Relaxed crystal structures

Na32Mn7O28(CO4) (P1), relaxed in r2SCAN+U:
{"group": "P1", "cell": {"a": 10.683, "b": 10.439, "c": 11.015, "alpha": 62.12, "beta": 118.12, "gamma": 112.2}, "sites": [["Na", "1a", 0.1046, 0.407, 0.0273], ["Na", "1a", 0.8965, 0.0909, 0.4795], ["Na", "1a", 0.8983, 0.1674, 0.8475], ["Na", "1a", 0.1148, 0.3063, 0.6656], ["Na", "1a", 0.722, 0.4335, 0.7362], ["Na", "1a", 0.2661, 0.0618, 0.7609], ["Na", "1a", 0.1639, 0.7454, 0.8724], ["Na", "1a", 0.8285, 0.7599, 0.6381], ["Na", "1a", 0.6048, 0.1575, 0.2781], ["Na", "1a", 0.3948, 0.8466, 0.7229], ["Na", "1a", 0.3753, 0.9501, 0.0738], ["Na", "1a", 0.6101, 0.0634, 0.9125], ["Na", "1a", 0.2149, 0.1895, 0.9782], ["Na", "1a", 0.7888, 0.8184, 0.0119], ["Na", "1a", 0.6738, 0.4963, 0.1243], ["Na", "1a", 0.3274, 0.5123, 0.88], ["Na", "1a", 0.1, 0.9086, 0.534], ["Na", "1a", 0.9031, 0.6001, 0.9741], ["Na", "1a", 0.8855, 0.6885, 0.3373], ["Na", "1a", 0.1032, 0.8237, 0.148], ["Na", "1a", 0.7173, 0.9394, 0.2344], ["Na", "1a", 0.2843, 0.5681, 0.2684], ["Na", "1a", 0.1757, 0.2458, 0.3723], ["Na", "1a", 0.8293, 0.2601, 0.1314], ["Na", "1a", 0.6082, 0.6582, 0.7791], ["Na", "1a", 0.3967, 0.3437, 0.2251], ["Na", "1a", 0.3902, 0.4343, 0.5928], ["Na", "1a", 0.6144, 0.5634, 0.4152], ["Na", "1a", 0.2173, 0.6909, 0.4837], ["Na", "1a", 0.7855, 0.3078, 0.524], ["Na", "1a", 0.6852, 0.9913, 0.6291], ["Na", "1a", 0.3276, 0.0058, 0.3779], ["C", "1a", 0.9854, 0.9627, 0.7859], ["Mn", "1a", 0.014, 0.541, 0.704], ["Mn", "1a", 0.4848, 0.7139, 0.0446], ["Mn", "1a", 0.517, 0.2947, 0.956], ["Mn", "1a", 0.9885, 0.4612, 0.2985], ["Mn", "1a", 0.0142, 0.0422, 0.2083], ["Mn", "1a", 0.4885, 0.2057, 0.5489], ["Mn", "1a", 0.5128, 0.793, 0.4535], ["O", "1a", 0.8689, 0.8474, 0.8227], ["O", "1a", 0.1738, 0.6773, 0.6845], ["O", "1a", 0.1065, 0.9726, 0.9152], ["O", "1a", 0.8468, 0.5327, 0.5507], ["O", "1a", 0.9547, 0.5646, 0.816], ["O", "1a", 0.0296, 0.9339, 0.6983], ["O", "1a", 0.0892, 0.3788, 0.8179], ["O", "1a", 0.935, 0.0984, 0.7009], ["O", "1a", 0.3265, 0.5792, 0.0678], ["O", "1a", 0.6784, 0.428, 0.9351], ["O", "1a", 0.6495, 0.7137, 0.2], ["O", "1a", 0.3491, 0.2793, 0.8057], ["O", "1a", 0.4548, 0.3201, 0.0649], ["O", "1a", 0.549, 0.6918, 0.9336], ["O", "1a", 0.5895, 0.1315, 0.0712], ["O", "1a", 0.4036, 0.8743, 0.9289], ["O", "1a", 0.8294, 0.3276, 0.3231], ["O", "1a", 0.1747, 0.1735, 0.183], ["O", "1a", 0.1567, 0.466, 0.4521], ["O", "1a", 0.8454, 0.0343, 0.0573], ["O", "1a", 0.956, 0.0687, 0.3201], ["O", "1a", 0.048, 0.4358, 0.1872], ["O", "1a", 0.0876, 0.8792, 0.322], ["O", "1a", 0.9114, 0.6228, 0.1813], ["O", "1a", 0.3252, 0.078, 0.5694], ["O", "1a", 0.672, 0.9242, 0.4336], ["O", "1a", 0.6586, 0.2046, 0.7018], ["O", "1a", 0.3467, 0.8047, 0.2917], ["O", "1a", 0.4597, 0.8175, 0.5694], ["O", "1a", 0.547, 0.1801, 0.4373], ["O", "1a", 0.5889, 0.6293, 0.5722], ["O", "1a", 0.4162, 0.3708, 0.435]]}
